Relaxed structures: R-3 CaPtF6(01-12) on Pca21 HfO2(210)

2 cells of CaPtF6(01-12) on 1 of HfO2(210), with [2-1-10] along [001]; the film is strained by −0.6% and −2.1% in the plane and +0.5% along its normal. The learned potential PET-MAD placed the film on the substrate, for up to three pairs of terminations. DFT then relaxed up to 6 Å on each side of the interface, with the rest of the substrate held and the rest of the film rigid, and the same atoms of each slab alone.

The interface (10 Ca, 60 F, 32 Hf, 64 O and 10 Pt atoms), relaxed in r2SCAN+rVV10:
176
Lattice="5.0371 0 0 0 11.3077 0 0 0 51.2" pbc="T T F"
O 1.145 0.818 6.818
O 0.89 6.325 6.82
Hf 0.137 10.591 7.489
Hf 2.059 5.002 7.645
O 1.354 8.991 7.603
O 0.923 3.382 7.786
O 3.919 8.879 7.759
O 3.427 3.358 7.865
O 3.421 0.025 8.176
Hf 2.258 1.742 8.209
Hf 0.121 7.396 8.328
O 3.447 6.15 8.533
Hf 2.619 9.496 9.195
O 0.978 5.498 9.339
O 0.901 10.839 9.297
Hf 4.829 3.634 9.482
O 1.148 2.039 9.909
O 1.318 8.009 10.032
O 3.681 1.97 10.108
O 3.848 7.971 10.22
O 3.191 4.414 10.527
Hf 2.591 6.344 10.556
O 3.268 10.613 10.832
Hf 4.982 0.486 10.879
O 0.644 3.852 11.546
Hf 2.443 2.752 11.614
Hf 0.015 8.207 11.899
O 0.719 10.094 11.907
O 1.261 6.49 12.215
O 1.261 1.196 12.402
O 3.779 6.416 12.356
O 3.779 1.123 12.543
O 3.213 8.821 12.823
Hf 2.522 10.729 12.848
O 3.213 3.809 13.157
Hf 0.003 4.918 13.15
Hf 2.522 7.142 13.924
O 0.694 8.252 13.917
Hf 0.003 1.331 14.226
O 0.694 3.239 14.251
O 1.261 10.938 14.531
O 1.261 5.644 14.718
O 3.779 10.864 14.672
O 3.779 5.571 14.859
O 3.213 1.961 15.139
Hf 2.522 3.869 15.164
O 3.213 8.257 15.473
Hf 0.003 9.366 15.466
Hf 2.522 0.283 16.24
O 0.694 1.392 16.233
Hf 0.003 5.779 16.542
O 0.694 7.687 16.567
O 1.261 4.078 16.847
O 3.779 4.004 16.988
O 1.261 10.092 17.034
O 3.779 10.018 17.175
O 3.213 6.409 17.455
Hf 2.522 8.317 17.48
O 3.213 1.397 17.789
Hf 0.003 2.506 17.782
O 0.694 5.839 18.549
Hf 2.522 4.73 18.556
O 0.694 0.827 18.883
Hf 0.003 10.227 18.858
O 1.261 8.525 19.163
O 3.779 8.452 19.304
O 1.261 3.232 19.35
O 3.782 3.135 19.544
Hf 2.528 1.438 19.819
O 3.25 10.861 19.838
O 3.16 5.777 20.148
Hf 4.969 6.902 20.082
Hf 2.478 9.165 20.867
O 0.757 10.342 20.874
Hf 0.076 3.305 21.169
O 0.664 5.232 21.175
O 1.336 1.696 21.487
O 1.169 7.679 21.566
O 3.848 1.606 21.707
O 3.669 7.569 21.76
Hf 2.322 5.985 22.212
O 3.511 4.126 22.39
Hf 0.081 0.099 22.525
O 3.459 9.993 22.541
O 0.992 3.554 23.19
Hf 2.672 2.253 23.36
Hf 4.751 7.962 23.439
O 0.963 9.594 23.484
O 0.906 6.366 23.756
O 1.415 0.777 23.869
O 3.442 6.281 23.915
O 3.858 0.626 24.139
Hf 4.646 4.712 24.092
Hf 2.599 10.39 24.398
O 3.548 3.241 24.925
O 3.725 8.798 25.007
F 0.694 10.59 25.854
F 0.329 4.922 26.068
F 1.873 1.801 26.75
F 1.812 7.441 26.826
F 2.954 10.607 26.776
F 2.878 4.909 27.028
Ca 3.863 2.928 27.231
Ca 3.863 8.546 27.295
Pt 1.303 0.091 27.497
Pt 1.245 5.736 27.605
F 4.701 0.95 28.033
F 4.662 6.649 28.145
F 0.676 9.708 28.207
F 0.646 4.05 28.343
F 2.079 0.756 29.144
F 2.138 6.389 29.164
F 3.159 3.343 29.487
F 3.149 9.039 29.48
F 0.48 2.745 30.612
F 4.622 5.382 30.623
F 0.479 8.406 30.594
F 4.621 11.035 30.609
Pt 3.944 3.672 31.233
Pt 3.944 9.331 31.232
Ca 1.422 0.842 31.279
Ca 1.415 6.493 31.296
F 3.234 1.997 31.888
F 2.361 4.572 31.913
F 3.234 7.651 31.888
F 2.361 10.226 31.913
F 4.791 3.996 32.956
F 4.791 9.65 32.956
F 0.575 1.184 33.311
F 0.575 6.838 33.311
F 3.006 0.601 34.352
F 2.129 3.173 34.38
F 3.006 6.255 34.352
F 2.129 8.827 34.38
Pt 1.424 1.498 35.035
Ca 3.94 4.325 35.036
Pt 1.424 7.152 35.035
Ca 3.94 9.979 35.036
F 4.88 2.397 35.715
F 0.715 5.476 35.69
F 4.88 8.051 35.715
F 0.715 11.13 35.69
F 2.273 1.821 36.758
F 2.273 7.475 36.758
F 3.093 4.663 37.113
F 3.093 10.317 37.113
F 4.647 0.998 38.182
F 0.487 4.08 38.154
F 4.647 6.652 38.182
F 0.487 9.734 38.154
Ca 1.421 2.15 38.837
Pt 3.942 4.977 38.837
Ca 1.421 7.804 38.837
Pt 3.942 10.631 38.837
F 2.381 0.243 39.52
F 3.266 3.275 39.479
F 2.381 5.897 39.52
F 3.266 8.929 39.479
F 4.831 5.306 40.532
F 4.831 10.96 40.532
F 0.718 2.43 40.982
F 0.718 8.084 40.982
F 2.247 4.557 42.049
F 2.247 10.211 42.049
F 3.154 1.927 42.093
F 3.154 7.581 42.093
Ca 4.143 0.006 42.59
Ca 4.143 5.66 42.59
Pt 1.575 2.861 42.712
Pt 1.575 8.515 42.712
F 5.034 3.786 43.344
F 5.034 9.44 43.344
F 0.896 1.162 43.381
F 0.896 6.816 43.381
F 2.429 3.281 44.363
F 2.429 8.935 44.363

The strained slab of R-3 CaPtF6(01-12) alone (10 Ca, 60 F and 10 Pt atoms), relaxed in r2SCAN+rVV10:
80
Lattice="5.0371 0 0 0 11.3077 0 0 0 32" pbc="T T F"
F 4.99 6.369 6.814
F 0.152 10.446 6.864
F 1.734 1.662 7.197
F 2.404 4.937 7.456
F 2.642 10.445 7.84
F 1.877 7.671 8.09
Pt 1.055 0.152 8.243
Ca 3.957 8.715 8.224
Ca 3.192 3.012 8.36
Pt 1.006 5.95 8.369
F 4.509 1.219 8.602
F 0.137 4.21 8.594
F 4.668 6.913 9.328
F 0.443 9.989 9.328
F 1.937 1.079 9.733
F 2.022 5.714 10.028
F 3.111 9.019 10.414
F 3.047 3.31 10.495
F 0.471 2.783 11.482
F 4.596 5.406 11.545
F 0.505 8.452 11.525
F 4.574 11.103 11.563
Ca 1.451 0.865 12.085
Ca 1.443 6.509 12.098
Pt 3.945 9.352 12.141
Pt 3.942 3.696 12.16
F 3.241 2.018 12.784
F 2.368 4.593 12.809
F 3.241 7.671 12.784
F 2.368 10.246 12.809
F 4.798 4.016 13.852
F 4.798 9.67 13.852
F 0.581 1.204 14.207
F 0.581 6.858 14.207
F 3.012 0.622 15.248
F 3.012 6.275 15.248
F 2.135 3.193 15.276
F 2.135 8.847 15.276
Pt 1.43 1.518 15.931
Ca 3.947 4.345 15.932
Pt 1.43 7.172 15.931
Ca 3.947 9.999 15.932
F 4.887 2.418 16.611
F 0.722 5.497 16.585
F 4.887 8.072 16.611
F 0.722 11.15 16.585
F 2.279 1.841 17.654
F 2.279 7.495 17.654
F 3.1 4.684 18.009
F 3.1 10.337 18.009
F 0.494 4.101 19.05
F 0.494 9.754 19.05
F 4.654 1.019 19.078
F 4.654 6.673 19.078
Ca 1.428 2.17 19.733
Pt 3.949 4.997 19.733
Ca 1.428 7.824 19.733
Pt 3.949 10.651 19.733
F 2.388 0.263 20.417
F 3.273 3.296 20.375
F 2.388 5.917 20.417
F 3.273 8.95 20.375
F 4.837 5.326 21.428
F 4.837 10.98 21.428
F 0.724 2.45 21.878
F 0.724 8.104 21.878
F 2.253 4.577 22.945
F 2.253 10.231 22.945
F 3.161 1.947 22.989
F 3.161 7.601 22.989
Ca 4.15 0.026 23.486
Ca 4.15 5.68 23.486
Pt 1.582 2.881 23.608
Pt 1.582 8.535 23.608
F 0.003 3.806 24.241
F 0.003 9.46 24.241
F 0.903 1.182 24.277
F 0.903 6.836 24.277
F 2.435 3.301 25.259
F 2.435 8.955 25.259
